Relaxed point defects in DyCoAl4Si2 (P4/mmm)

Each is one defect in a periodic cell, named by the atoms that it adds and removes. Nearby atoms may have rearranged, and its site needn't be the most stable one. Unless it was free, the lattice is the bulk crystal's, which may come from another functional.

One interstitial H atom (Al8Co2Dy2HSi4), relaxed in r2SCAN with the lattice free:
17
Lattice="4.0267 -4.0267 0 4.0745 0.0478 -8.0437 16.2982 0.1913 -16.0874" pbc="T T T"
Al 22.383 -3.783 -21.363
Al 20.416 -1.725 -21.4
Co 20.294 -3.769 -20.068
H 19.23 -2.705 -20.068
Si 18.342 -1.817 -17.218
Dy 20.353 -3.828 -16.169
Dy 16.278 -3.875 -15.923
Si 14.268 -1.865 -14.874
Al 10.149 0.088 -13.357
Al 12.206 -1.879 -13.319
Co 12.189 -3.908 -12.024
Al 12.206 -1.879 -10.73
Al 10.149 0.088 -10.692
Si 10.198 -1.917 -9.114
Si 6.123 -1.965 -6.891
Al 6.085 -3.974 -2.686
Al 4.118 -1.916 -2.648
